Relaxed structures from a DFT study of an adlayer of MeCp on Si-terminated ZrSi2(021) (axes c < a < b)

They can include metastable forms and reference structures, such as a clean host or a free molecule. Learned potentials proposed many of the starting structures, and made any amorphous part.

A slab (C12H14Si60Zr30), relaxed in rev-vdW-DF2 with the first 50 atoms held:
116
Lattice="12.395 0 0 -1.3933 12.3164 0 0 0 27.5" pbc="T T F"
Si 7.082 2.377 6
Si 4.324 4.841 6
Si 1.566 7.304 6
Si 11.204 9.767 6
Si 8.446 12.23 6
Si 2.045 2.289 6.352
Si 11.682 4.753 6.352
Si 8.925 7.216 6.352
Si 6.167 9.679 6.352
Si 3.409 12.143 6.352
Zr 0.223 0.25 7.045
Zr 9.861 2.713 7.045
Zr 7.103 5.177 7.045
Zr 4.345 7.64 7.045
Zr 1.588 10.103 7.045
Zr 7.454 0.019 7.301
Zr 4.696 2.482 7.301
Zr 1.939 4.946 7.301
Zr -0.819 7.409 7.301
Zr 8.818 9.872 7.301
Si 2.875 0.443 7.993
Si 0.117 2.906 7.993
Si 9.754 5.369 7.993
Si 6.997 7.833 7.993
Si 4.239 10.296 7.993
Si 10.233 0.355 8.345
Si 7.476 2.818 8.345
Si 4.718 5.282 8.345
Si 1.96 7.745 8.345
Si -0.797 10.208 8.345
Si 5.992 1.158 9.291
Si 3.235 3.621 9.291
Si 0.477 6.085 9.291
Si 10.114 8.548 9.291
Si 7.357 11.011 9.291
Si 0.956 1.07 9.642
Si 10.593 3.533 9.642
Si 7.835 5.997 9.642
Si 5.078 8.46 9.642
Si 2.32 10.923 9.642
Zr 8.771 1.494 10.335
Zr 6.014 3.957 10.335
Zr 3.256 6.421 10.335
Zr 0.499 8.884 10.335
Zr 10.136 11.347 10.335
Zr 3.607 1.263 10.591
Zr 0.849 3.726 10.591
Zr 10.487 6.189 10.591
Zr 7.729 8.653 10.591
Zr 4.971 11.116 10.591
Si 11.437 1.695 11.264
Si 8.681 4.165 11.304
Si 5.922 6.632 11.258
Si 3.163 9.098 11.3
Si 0.398 11.559 11.262
Si 6.375 1.582 11.63
Si 3.637 4.069 11.632
Si 0.854 6.514 11.626
Si 10.512 9 11.641
Si 7.761 11.458 11.641
Si 2.158 2.419 12.573
Si 11.798 4.89 12.599
Si 9.039 7.344 12.577
Si 6.288 9.812 12.588
Si 3.524 12.264 12.584
Si 9.483 2.266 13.044
Si 3.97 7.205 13.025
Si 10.825 12.134 12.997
Si 6.695 4.754 13.094
Si 1.179 9.687 13.085
Zr 7.625 0.174 13.606
Zr 4.821 2.668 13.595
Zr 2.121 5.105 13.589
Zr -0.694 7.595 13.601
Zr 8.998 10.069 13.618
Zr -0.233 2.509 13.849
Zr 2.512 0.056 13.854
Zr 9.423 4.981 13.941
Zr 6.646 7.439 13.853
Zr 3.904 9.919 13.942
Si 7.512 2.861 14.429
Si 1.996 7.791 14.396
Si 10.402 0.498 14.544
Si 4.827 5.465 14.543
Si -0.694 10.413 14.541
Si 5.113 0.215 14.898
Si 2.337 2.627 14.906
Si -0.334 5.12 14.919
Si 9.225 7.591 14.897
Si 6.527 10.024 14.911
H 10.095 3.175 16.19
H 4.525 8.094 16.261
C 7.841 2.963 16.394
C 9.145 3.675 16.365
C 2.259 7.95 16.355
C 3.582 8.618 16.404
H 4.957 3.077 16.633
H 7.839 1.917 16.731
H 2.2 6.917 16.727
C 8.951 4.948 16.878
C 1.333 8.938 16.933
C 3.404 9.901 16.893
H 1.519 12.184 17.031
C 6.913 3.894 17.065
H 9.737 5.681 17.051
H 0.265 8.769 17.072
H 4.205 10.609 17.105
C 2.006 10.098 17.226
C 7.575 5.078 17.285
C 5.523 3.54 17.462
H 7.133 5.977 17.715
H 4.959 4.422 17.799
C 1.433 11.363 17.769
H 0.37 11.25 18.017
H 5.532 2.797 18.278
H 1.976 11.694 18.669

A slab (C18H21Si60Zr30), relaxed in rev-vdW-DF2 with the first 50 atoms held:
129
Lattice="12.395 0 0 -1.3933 12.3164 0 0 0 27.5" pbc="T T F"
Si 7.082 2.377 6
Si 4.324 4.841 6
Si 1.566 7.304 6
Si 11.204 9.767 6
Si 8.446 12.23 6
Si 2.045 2.289 6.352
Si 11.682 4.753 6.352
Si 8.925 7.216 6.352
Si 6.167 9.679 6.352
Si 3.409 12.143 6.352
Zr 0.223 0.25 7.045
Zr 9.861 2.713 7.045
Zr 7.103 5.177 7.045
Zr 4.345 7.64 7.045
Zr 1.588 10.103 7.045
Zr 7.454 0.019 7.301
Zr 4.696 2.482 7.301
Zr 1.939 4.946 7.301
Zr -0.819 7.409 7.301
Zr 8.818 9.872 7.301
Si 2.875 0.443 7.993
Si 0.117 2.906 7.993
Si 9.754 5.369 7.993
Si 6.997 7.833 7.993
Si 4.239 10.296 7.993
Si 10.233 0.355 8.345
Si 7.476 2.818 8.345
Si 4.718 5.282 8.345
Si 1.96 7.745 8.345
Si -0.797 10.208 8.345
Si 5.992 1.158 9.291
Si 3.235 3.621 9.291
Si 0.477 6.085 9.291
Si 10.114 8.548 9.291
Si 7.357 11.011 9.291
Si 0.956 1.07 9.642
Si 10.593 3.533 9.642
Si 7.835 5.997 9.642
Si 5.078 8.46 9.642
Si 2.32 10.923 9.642
Zr 8.771 1.494 10.335
Zr 6.014 3.957 10.335
Zr 3.256 6.421 10.335
Zr 0.499 8.884 10.335
Zr 10.136 11.347 10.335
Zr 3.607 1.263 10.591
Zr 0.849 3.726 10.591
Zr 10.487 6.189 10.591
Zr 7.729 8.653 10.591
Zr 4.971 11.116 10.591
Si 11.431 1.714 11.263
Si 8.681 4.163 11.261
Si 5.917 6.637 11.3
Si 3.168 9.096 11.262
Si 0.409 11.561 11.296
Si 6.373 1.575 11.628
Si 3.617 4.048 11.626
Si 0.883 6.538 11.625
Si 10.496 8.971 11.613
Si 7.726 11.437 11.621
Si 2.153 2.422 12.588
Si 11.806 4.886 12.556
Si 9.041 7.348 12.584
Si 6.271 9.788 12.576
Si 3.502 12.254 12.579
Si 9.482 2.301 12.99
Si 10.9 12.138 13.015
Si 6.702 4.781 13.058
Si 3.947 7.225 13.072
Si 1.23 9.666 13.052
Zr 7.609 0.191 13.638
Zr 4.854 2.636 13.596
Zr 2.069 5.151 13.582
Zr -0.628 7.576 13.573
Zr 8.96 10.041 13.571
Zr -0.247 2.535 13.825
Zr 9.433 4.998 13.792
Zr 2.528 0.084 13.911
Zr 6.673 7.428 13.919
Zr 3.894 9.909 13.879
Si 10.28 0.417 14.398
Si 7.602 2.919 14.419
Si 4.725 5.329 14.428
Si -0.734 10.255 14.384
Si 2.095 7.913 14.532
Si 5.109 0.179 14.907
Si 2.343 2.707 14.907
Si -0.411 5.11 14.879
Si 9.318 7.591 14.903
Si 6.5 10.002 14.894
C 8.633 0.94 15.983
H 7.31 5.586 16.105
H 7.964 0.121 16.275
C 10.093 0.81 16.319
C 8.221 2.355 16.276
C 6.38 6.095 16.34
C -0.616 10.616 16.33
H 0.911 0.576 16.419
C 5.059 5.422 16.395
H 9.366 5.123 16.581
H 10.722 10.534 16.636
C 0.021 11.939 16.571
H 5.022 4.375 16.729
H 2.171 5.685 16.674
C 10.465 2.12 16.895
H 7.285 2.442 16.857
C 9.419 2.985 16.9
C 6.243 7.37 16.863
H 9.011 12.229 16.875
H 7.053 8.082 17.009
H 0.133 8.576 16.989
C 0.293 9.654 16.98
C 4.176 6.378 17.092
H 11.457 2.345 17.295
C 4.881 7.537 17.306
C 1.194 11.751 17.279
C 9.433 4.38 17.408
H 3.24 1.48 17.499
C 2.781 6.068 17.512
C 1.365 10.328 17.491
H 4.524 0.266 17.749
H 4.477 8.448 17.748
C 3.454 0.48 17.901
H 10.364 4.609 17.945
H 2.274 6.956 17.916
H 2.23 9.881 17.983
H 8.573 4.583 18.067
H 2.774 5.279 18.285
H 3.28 0.5 18.991

A slab (C18H21Si60Zr30), relaxed in rev-vdW-DF2 with the first 50 atoms held:
129
Lattice="12.395 0 0 -1.3933 12.3164 0 0 0 27.5" pbc="T T F"
Si 7.082 2.377 6
Si 4.324 4.841 6
Si 1.566 7.304 6
Si 11.204 9.767 6
Si 8.446 12.23 6
Si 2.045 2.289 6.352
Si 11.682 4.753 6.352
Si 8.925 7.216 6.352
Si 6.167 9.679 6.352
Si 3.409 12.143 6.352
Zr 0.223 0.25 7.045
Zr 9.861 2.713 7.045
Zr 7.103 5.177 7.045
Zr 4.345 7.64 7.045
Zr 1.588 10.103 7.045
Zr 7.454 0.019 7.301
Zr 4.696 2.482 7.301
Zr 1.939 4.946 7.301
Zr -0.819 7.409 7.301
Zr 8.818 9.872 7.301
Si 2.875 0.443 7.993
Si 0.117 2.906 7.993
Si 9.754 5.369 7.993
Si 6.997 7.833 7.993
Si 4.239 10.296 7.993
Si 10.233 0.355 8.345
Si 7.476 2.818 8.345
Si 4.718 5.282 8.345
Si 1.96 7.745 8.345
Si -0.797 10.208 8.345
Si 5.992 1.158 9.291
Si 3.235 3.621 9.291
Si 0.477 6.085 9.291
Si 10.114 8.548 9.291
Si 7.357 11.011 9.291
Si 0.956 1.07 9.642
Si 10.593 3.533 9.642
Si 7.835 5.997 9.642
Si 5.078 8.46 9.642
Si 2.32 10.923 9.642
Zr 8.771 1.494 10.335
Zr 6.014 3.957 10.335
Zr 3.256 6.421 10.335
Zr 0.499 8.884 10.335
Zr 10.136 11.347 10.335
Zr 3.607 1.263 10.591
Zr 0.849 3.726 10.591
Zr 10.487 6.189 10.591
Zr 7.729 8.653 10.591
Zr 4.971 11.116 10.591
Si 11.435 1.716 11.288
Si 8.676 4.17 11.255
Si 5.921 6.629 11.304
Si 3.168 9.092 11.257
Si 0.419 11.557 11.286
Si 6.384 1.602 11.628
Si 3.611 4.044 11.628
Si 0.876 6.524 11.628
Si 10.492 8.968 11.616
Si 7.729 11.432 11.616
Si 2.152 2.411 12.595
Si 11.788 4.868 12.561
Si 9.032 7.336 12.59
Si 6.268 9.791 12.581
Si 3.512 12.259 12.562
Si 6.715 4.737 13.023
Si 1.22 9.646 13.044
Si 9.434 2.296 13.058
Si 3.946 7.213 13.07
Si 10.848 12.145 13.09
Zr 7.586 0.199 13.576
Zr 4.871 2.633 13.598
Zr 2.061 5.135 13.598
Zr -0.644 7.566 13.574
Zr 8.95 10.023 13.574
Zr 9.398 4.97 13.843
Zr 2.547 0.051 13.902
Zr -0.239 2.538 13.905
Zr 6.657 7.442 13.931
Zr 3.881 9.896 13.857
Si 10.257 0.422 14.386
Si 4.752 5.323 14.423
Si -0.735 10.244 14.387
Si 7.584 2.998 14.543
Si 2.102 7.902 14.544
Si 5.141 0.161 14.879
Si 2.391 2.679 14.91
Si -0.424 5.128 14.877
Si 9.296 7.575 14.911
Si 6.477 10.063 14.901
H 7.345 5.66 16.161
C 10.517 0.699 16.333
C -0.491 10.579 16.327
C 5.099 5.403 16.391
C 6.388 6.138 16.362
H 1.782 0.379 16.459
H 0.172 1.711 16.518
C 11.484 1.786 16.644
H 2.197 5.532 16.619
H 10.875 10.842 16.621
C 0.526 11.622 16.625
H 5.117 4.349 16.702
H 9.433 12.007 16.654
H 8.328 0.583 16.923
C 6.177 7.4 16.894
C 9.259 1.148 16.957
H -0.485 8.408 16.992
C 0.02 9.374 17.007
C 4.161 6.303 17.087
H 6.947 8.15 17.06
C 4.802 7.496 17.319
C 10.839 2.764 17.373
C 1.524 11.068 17.399
C 9.456 2.372 17.532
C 2.781 5.907 17.481
H 10.933 4.9 17.636
C 1.211 9.673 17.606
H 3.648 11.324 17.626
H 4.102 0.513 17.775
H 0.114 4.072 17.753
H 4.348 8.382 17.764
H 2.223 6.746 17.917
H 8.699 2.973 18.037
C 11.439 3.984 17.986
C 2.703 11.754 18.001
H 2.808 5.084 18.217
H 1.84 8.981 18.166
H 11.321 3.952 19.082
H 2.702 11.625 19.095

A slab (C18H21Si60Zr30), relaxed in rev-vdW-DF2 with the first 50 atoms held:
129
Lattice="12.395 0 0 -1.3933 12.3164 0 0 0 27.5" pbc="T T F"
Si 7.082 2.377 6
Si 4.324 4.841 6
Si 1.566 7.304 6
Si 11.204 9.767 6
Si 8.446 12.23 6
Si 2.045 2.289 6.352
Si 11.682 4.753 6.352
Si 8.925 7.216 6.352
Si 6.167 9.679 6.352
Si 3.409 12.143 6.352
Zr 0.223 0.25 7.045
Zr 9.861 2.713 7.045
Zr 7.103 5.177 7.045
Zr 4.345 7.64 7.045
Zr 1.588 10.103 7.045
Zr 7.454 0.019 7.301
Zr 4.696 2.482 7.301
Zr 1.939 4.946 7.301
Zr -0.819 7.409 7.301
Zr 8.818 9.872 7.301
Si 2.875 0.443 7.993
Si 0.117 2.906 7.993
Si 9.754 5.369 7.993
Si 6.997 7.833 7.993
Si 4.239 10.296 7.993
Si 10.233 0.355 8.345
Si 7.476 2.818 8.345
Si 4.718 5.282 8.345
Si 1.96 7.745 8.345
Si -0.797 10.208 8.345
Si 5.992 1.158 9.291
Si 3.235 3.621 9.291
Si 0.477 6.085 9.291
Si 10.114 8.548 9.291
Si 7.357 11.011 9.291
Si 0.956 1.07 9.642
Si 10.593 3.533 9.642
Si 7.835 5.997 9.642
Si 5.078 8.46 9.642
Si 2.32 10.923 9.642
Zr 8.771 1.494 10.335
Zr 6.014 3.957 10.335
Zr 3.256 6.421 10.335
Zr 0.499 8.884 10.335
Zr 10.136 11.347 10.335
Zr 3.607 1.263 10.591
Zr 0.849 3.726 10.591
Zr 10.487 6.189 10.591
Zr 7.729 8.653 10.591
Zr 4.971 11.116 10.591
Si 11.433 1.708 11.262
Si 8.69 4.161 11.265
Si 5.923 6.631 11.305
Si 3.169 9.095 11.263
Si 0.415 11.554 11.285
Si 6.375 1.575 11.619
Si 3.611 4.05 11.618
Si 0.88 6.54 11.63
Si 10.495 8.973 11.623
Si 7.726 11.435 11.626
Si 2.159 2.418 12.576
Si 11.799 4.891 12.561
Si 9.042 7.338 12.592
Si 6.269 9.782 12.585
Si 3.511 12.257 12.566
Si 9.495 2.291 12.989
Si 6.707 4.808 13.005
Si 3.945 7.229 13.079
Si 1.225 9.657 13.055
Si 10.873 12.137 13.055
Zr 7.603 0.196 13.633
Zr 4.85 2.639 13.572
Zr 2.074 5.152 13.585
Zr -0.632 7.577 13.594
Zr 8.955 10.04 13.587
Zr -0.212 2.541 13.807
Zr 9.425 4.964 13.823
Zr 2.523 0.068 13.882
Zr 6.672 7.442 13.929
Zr 3.89 9.913 13.876
Si 10.314 0.476 14.4
Si 7.54 2.861 14.414
Si 4.75 5.323 14.419
Si -0.742 10.264 14.386
Si 2.101 7.916 14.552
Si 5.076 0.189 14.882
Si 2.376 2.697 14.894
Si -0.403 5.098 14.885
Si 9.306 7.564 14.912
Si 6.493 10.043 14.912
C 8.209 1.317 15.969
C 9.656 0.999 16.238
H 7.366 5.622 16.17
H 7.442 0.595 16.276
C 7.987 2.76 16.335
C -0.631 10.713 16.322
H 1.697 0.483 16.421
C 5.108 5.391 16.387
C 6.411 6.101 16.365
H -0.058 2.166 16.478
H 10.725 11.034 16.512
C 0.414 11.728 16.615
H 5.087 4.34 16.707
H 2.268 5.393 16.654
H 9.802 0.066 16.814
C 10.213 2.229 16.865
H 7.081 3.011 16.906
C 9.282 3.217 16.887
C 6.216 7.376 16.871
H 7 8.114 17.033
H -0.722 8.565 17.048
C 4.178 6.32 17.057
C -0.185 9.513 17.051
C 11.623 2.312 17.323
H 9.448 4.22 17.286
C 4.838 7.505 17.275
C 2.787 5.959 17.448
C 1.382 11.157 17.415
H 3.512 11.347 17.649
H 2.182 6.847 17.677
H 4.393 8.41 17.691
C 1.014 9.78 17.653
H 4.015 0.568 17.767
H 11.861 3.284 17.776
H 11.862 1.507 18.039
C 2.579 11.814 18.013
H 1.611 9.076 18.233
H 2.795 5.303 18.337
H 2.571 11.704 19.109

A slab (C18H21Si60Zr30), relaxed in rev-vdW-DF2 with the first 50 atoms held:
129
Lattice="12.395 0 0 -1.3933 12.3164 0 0 0 27.5" pbc="T T F"
Si 7.082 2.377 6
Si 4.324 4.841 6
Si 1.566 7.304 6
Si 11.204 9.767 6
Si 8.446 12.23 6
Si 2.045 2.289 6.352
Si 11.682 4.753 6.352
Si 8.925 7.216 6.352
Si 6.167 9.679 6.352
Si 3.409 12.143 6.352
Zr 0.223 0.25 7.045
Zr 9.861 2.713 7.045
Zr 7.103 5.177 7.045
Zr 4.345 7.64 7.045
Zr 1.588 10.103 7.045
Zr 7.454 0.019 7.301
Zr 4.696 2.482 7.301
Zr 1.939 4.946 7.301
Zr -0.819 7.409 7.301
Zr 8.818 9.872 7.301
Si 2.875 0.443 7.993
Si 0.117 2.906 7.993
Si 9.754 5.369 7.993
Si 6.997 7.833 7.993
Si 4.239 10.296 7.993
Si 10.233 0.355 8.345
Si 7.476 2.818 8.345
Si 4.718 5.282 8.345
Si 1.96 7.745 8.345
Si -0.797 10.208 8.345
Si 5.992 1.158 9.291
Si 3.235 3.621 9.291
Si 0.477 6.085 9.291
Si 10.114 8.548 9.291
Si 7.357 11.011 9.291
Si 0.956 1.07 9.642
Si 10.593 3.533 9.642
Si 7.835 5.997 9.642
Si 5.078 8.46 9.642
Si 2.32 10.923 9.642
Zr 8.771 1.494 10.335
Zr 6.014 3.957 10.335
Zr 3.256 6.421 10.335
Zr 0.499 8.884 10.335
Zr 10.136 11.347 10.335
Zr 3.607 1.263 10.591
Zr 0.849 3.726 10.591
Zr 10.487 6.189 10.591
Zr 7.729 8.653 10.591
Zr 4.971 11.116 10.591
Si 11.439 1.702 11.253
Si 8.688 4.165 11.285
Si 5.919 6.642 11.299
Si 3.166 9.095 11.257
Si 0.406 11.559 11.294
Si 6.37 1.575 11.62
Si 3.611 4.045 11.618
Si 0.869 6.534 11.623
Si 10.488 8.97 11.623
Si 7.751 11.451 11.634
Si 2.15 2.412 12.584
Si 11.787 4.875 12.558
Si 9.036 7.338 12.602
Si 6.273 9.793 12.574
Si 3.508 12.252 12.572
Si 1.216 9.662 13.047
Si 10.831 12.138 13.021
Si 9.492 2.233 13.063
Si 6.709 4.764 13.087
Si 3.94 7.219 13.064
Zr 7.613 0.176 13.591
Zr 4.831 2.627 13.579
Zr 2.064 5.141 13.566
Zr -0.643 7.562 13.586
Zr 8.952 10.061 13.604
Zr -0.24 2.509 13.842
Zr 2.524 0.07 13.914
Zr 9.435 4.962 13.879
Zr 6.654 7.452 13.936
Zr 3.879 9.899 13.86
Si 7.534 2.871 14.388
Si 4.71 5.333 14.437
Si -0.737 10.259 14.384
Si 2.085 7.909 14.528
Si 10.42 0.479 14.559
Si 5.12 0.168 14.891
Si 2.351 2.699 14.903
Si -0.375 5.101 14.872
Si 9.297 7.593 14.919
Si 6.463 10.061 14.892
H 7.252 5.845 16.198
C 7.82 3.178 16.34
C -0.592 10.62 16.328
H 0.933 0.574 16.399
C 4.999 5.525 16.406
C 6.279 6.281 16.394
H 6.859 3.618 16.645
H 9.099 5.082 16.556
H 2.091 5.6 16.636
H 10.744 10.562 16.632
C 0.053 11.943 16.555
C 9.026 3.991 16.65
H 5.01 4.487 16.772
H 7.436 1.008 16.892
C 8.116 1.859 16.93
C 6.049 7.536 16.928
H 0.141 8.584 17.015
C 0.307 9.661 16.994
C 4.041 6.421 17.086
H 6.81 8.293 17.104
H -0.31 3.1 17.334
C 9.936 3.207 17.328
C 4.669 7.617 17.334
C 1.218 11.755 17.278
H 3.275 1.483 17.483
C 9.374 1.884 17.469
C 2.665 6.017 17.484
C 1.378 10.335 17.509
H 4.549 0.265 17.757
H 11.432 4.69 17.794
H 4.204 8.492 17.786
C 3.479 0.486 17.896
H 9.884 1.046 17.943
C 11.264 3.607 17.875
H 2.096 6.867 17.888
H 2.232 9.889 18.021
H 2.7 5.224 18.252
H 11.348 3.316 18.934
H 3.296 0.517 18.984

A slab (C24H28Si60Zr30), relaxed in rev-vdW-DF2 with the first 50 atoms held:
142
Lattice="12.395 0 0 -1.3933 12.3164 0 0 0 27.5" pbc="T T F"
Si 7.082 2.377 6
Si 4.324 4.841 6
Si 1.566 7.304 6
Si 11.204 9.767 6
Si 8.446 12.23 6
Si 2.045 2.289 6.352
Si 11.682 4.753 6.352
Si 8.925 7.216 6.352
Si 6.167 9.679 6.352
Si 3.409 12.143 6.352
Zr 0.223 0.25 7.045
Zr 9.861 2.713 7.045
Zr 7.103 5.177 7.045
Zr 4.345 7.64 7.045
Zr 1.588 10.103 7.045
Zr 7.454 0.019 7.301
Zr 4.696 2.482 7.301
Zr 1.939 4.946 7.301
Zr -0.819 7.409 7.301
Zr 8.818 9.872 7.301
Si 2.875 0.443 7.993
Si 0.117 2.906 7.993
Si 9.754 5.369 7.993
Si 6.997 7.833 7.993
Si 4.239 10.296 7.993
Si 10.233 0.355 8.345
Si 7.476 2.818 8.345
Si 4.718 5.282 8.345
Si 1.96 7.745 8.345
Si -0.797 10.208 8.345
Si 5.992 1.158 9.291
Si 3.235 3.621 9.291
Si 0.477 6.085 9.291
Si 10.114 8.548 9.291
Si 7.357 11.011 9.291
Si 0.956 1.07 9.642
Si 10.593 3.533 9.642
Si 7.835 5.997 9.642
Si 5.078 8.46 9.642
Si 2.32 10.923 9.642
Zr 8.771 1.494 10.335
Zr 6.014 3.957 10.335
Zr 3.256 6.421 10.335
Zr 0.499 8.884 10.335
Zr 10.136 11.347 10.335
Zr 3.607 1.263 10.591
Zr 0.849 3.726 10.591
Zr 10.487 6.189 10.591
Zr 7.729 8.653 10.591
Zr 4.971 11.116 10.591
Si 11.434 1.705 11.26
Si 8.691 4.162 11.258
Si 5.925 6.635 11.298
Si 3.169 9.099 11.252
Si 0.418 11.549 11.259
Si 6.365 1.57 11.634
Si 3.611 4.039 11.624
Si 0.882 6.538 11.637
Si 10.495 8.977 11.636
Si 7.724 11.435 11.645
Si 2.155 2.407 12.574
Si 11.801 4.887 12.571
Si 9.037 7.333 12.584
Si 6.267 9.793 12.599
Si 3.508 12.257 12.568
Si 9.493 2.299 12.96
Si 6.712 4.829 12.981
Si 1.232 9.636 13.034
Si 3.957 7.226 13.056
Si 10.857 12.132 13.063
Zr 4.843 2.645 13.589
Zr 2.08 5.127 13.592
Zr -0.642 7.57 13.611
Zr 8.967 10.039 13.639
Zr 7.58 0.214 13.661
Zr 2.535 0.049 13.815
Zr -0.211 2.525 13.81
Zr 9.422 4.95 13.844
Zr 6.668 7.461 13.934
Zr 3.871 9.934 13.865
Si 10.282 0.49 14.382
Si 7.535 2.866 14.376
Si 4.755 5.331 14.383
Si -0.714 10.249 14.361
Si 2.126 7.884 14.527
Si 2.375 2.627 14.909
Si -0.382 5.084 14.895
Si 9.295 7.54 14.899
Si 6.468 10.068 14.929
Si 4.99 0.14 15.054
C 8.184 1.514 15.934
C 9.61 1.074 16.198
C 8.126 3.003 16.247
H 7.347 5.643 16.217
C 5.076 5.478 16.338
C -0.433 10.6 16.299
H 7.39 0.907 16.375
C 6.399 6.145 16.387
H 0.259 11.441 16.45
H 0.001 1.892 16.506
H 10.01 11.702 16.592
H 5.009 4.44 16.689
H 0.931 8.834 16.742
C 10.566 10.784 16.738
H 9.642 0.148 16.8
C 10.282 2.254 16.808
C 9.463 3.336 16.778
H 7.278 3.379 16.833
C -0.061 9.275 16.835
C 4.157 6.453 16.947
C 6.228 7.419 16.9
H 4.247 9.651 17.026
C 5.082 0.384 17.107
H 3.089 6.284 17.084
H 7.029 8.129 17.101
H 9.726 4.323 17.166
C 11.682 2.208 17.303
C 4.834 7.606 17.255
C 10.151 9.648 17.394
H 2.207 11.008 17.396
H 4.616 12.168 17.365
C 4.933 1.786 17.526
H 5.723 2.531 17.477
C 11.245 8.709 17.463
C 2.419 12.069 17.503
H 12.022 3.183 17.68
H 10.358 6.763 17.726
C 4.263 8.866 17.807
H 9.155 9.479 17.805
H 2.329 3.676 17.856
C 2.973 0.72 17.993
C 3.669 1.99 18.027
H -0.275 6.81 17.976
H 11.798 1.455 18.103
C 11.187 7.371 18.128
H 3.232 8.723 18.16
H 1.947 0.568 18.333
C 3.079 3.259 18.554
H 4.869 9.26 18.64
H 3.845 4.03 18.716
H 11.016 7.476 19.212
H 2.564 3.083 19.511

A slab (C24H28Si60Zr30), relaxed in rev-vdW-DF2 with the first 50 atoms held:
142
Lattice="12.395 0 0 -1.3933 12.3164 0 0 0 27.5" pbc="T T F"
Si 7.082 2.377 6
Si 4.324 4.841 6
Si 1.566 7.304 6
Si 11.204 9.767 6
Si 8.446 12.23 6
Si 2.045 2.289 6.352
Si 11.682 4.753 6.352
Si 8.925 7.216 6.352
Si 6.167 9.679 6.352
Si 3.409 12.143 6.352
Zr 0.223 0.25 7.045
Zr 9.861 2.713 7.045
Zr 7.103 5.177 7.045
Zr 4.345 7.64 7.045
Zr 1.588 10.103 7.045
Zr 7.454 0.019 7.301
Zr 4.696 2.482 7.301
Zr 1.939 4.946 7.301
Zr -0.819 7.409 7.301
Zr 8.818 9.872 7.301
Si 2.875 0.443 7.993
Si 0.117 2.906 7.993
Si 9.754 5.369 7.993
Si 6.997 7.833 7.993
Si 4.239 10.296 7.993
Si 10.233 0.355 8.345
Si 7.476 2.818 8.345
Si 4.718 5.282 8.345
Si 1.96 7.745 8.345
Si -0.797 10.208 8.345
Si 5.992 1.158 9.291
Si 3.235 3.621 9.291
Si 0.477 6.085 9.291
Si 10.114 8.548 9.291
Si 7.357 11.011 9.291
Si 0.956 1.07 9.642
Si 10.593 3.533 9.642
Si 7.835 5.997 9.642
Si 5.078 8.46 9.642
Si 2.32 10.923 9.642
Zr 8.771 1.494 10.335
Zr 6.014 3.957 10.335
Zr 3.256 6.421 10.335
Zr 0.499 8.884 10.335
Zr 10.136 11.347 10.335
Zr 3.607 1.263 10.591
Zr 0.849 3.726 10.591
Zr 10.487 6.189 10.591
Zr 7.729 8.653 10.591
Zr 4.971 11.116 10.591
Si 11.448 1.709 11.283
Si 8.69 4.177 11.276
Si 5.92 6.644 11.28
Si 3.162 9.095 11.255
Si 0.417 11.552 11.294
Si 6.36 1.576 11.605
Si 3.597 4.04 11.612
Si 0.867 6.522 11.626
Si 10.494 8.961 11.617
Si 7.736 11.421 11.607
Si 2.136 2.398 12.581
Si 11.779 4.861 12.572
Si 9.022 7.325 12.582
Si 6.259 9.782 12.56
Si 3.499 12.25 12.572
Si 3.91 7.229 13.034
Si 1.191 9.649 13.031
Si 9.464 2.295 13.074
Si 6.715 4.765 13.073
Si 10.832 12.14 13.097
Zr 7.594 0.167 13.539
Zr 4.832 2.631 13.56
Zr 2.068 5.123 13.581
Zr -0.657 7.55 13.579
Zr 8.948 10.013 13.57
Zr 3.879 9.895 13.844
Zr 2.541 0.053 13.899
Zr -0.225 2.527 13.892
Zr 9.408 4.994 13.887
Zr 6.632 7.464 13.899
Si 4.731 5.354 14.343
Si 10.244 0.391 14.405
Si 7.485 2.865 14.389
Si -0.749 10.23 14.426
Si 2.082 7.908 14.546
Si 5.188 0.182 14.888
Si 2.413 2.668 14.894
Si -0.368 5.122 14.89
Si 9.264 7.591 14.902
Si 6.475 10.067 14.875
H 0.319 1.827 16.111
H 1.807 11.512 16.103
H 9.887 4.387 16.171
C 10.84 0.521 16.276
H 8.63 2.108 16.31
C 8.035 3.041 16.263
C 5.037 5.661 16.257
H 0.46 9.297 16.269
C -0.092 10.259 16.307
H 10.027 11.893 16.286
H 7.002 6.819 16.373
C 11.705 1.695 16.542
H 5.483 4.688 16.527
C 5.917 6.819 16.547
C 0.799 11.42 16.539
C 8.865 4.231 16.562
H 2.904 5.329 16.956
C 3.786 5.97 16.967
C 6.999 3.054 17.313
C 9.861 0.542 17.38
H 6.2 2.314 17.388
C 5.239 7.706 17.36
C -1.07 10.336 17.406
H 10.498 9.636 17.538
H 7.656 12.138 17.488
C 3.912 7.183 17.588
H 5.19 9.842 17.608
C 11.283 2.328 17.688
C 8.373 4.867 17.678
H 6.817 9.128 17.736
C 0.386 12.102 17.661
H 3.388 1.207 17.776
H 0.368 3.889 17.76
H 9.804 6.472 17.809
C 5.755 8.965 17.971
C 7.215 4.123 18.136
C 10.141 1.598 18.202
H 1.791 1.874 18.182
H 3.139 7.693 18.164
C -0.778 11.42 18.189
C 2.432 0.982 18.27
C 11.902 3.521 18.336
H 11.177 4.346 18.423
C 8.936 6.073 18.355
H 8.182 6.875 18.432
H 6.604 4.405 18.996
H 9.578 1.883 19.093
H 5.637 8.938 19.067
H 11.054 11.747 19.064
H 2.617 0.825 19.344
H -0.156 3.285 19.36
H 9.251 5.837 19.385
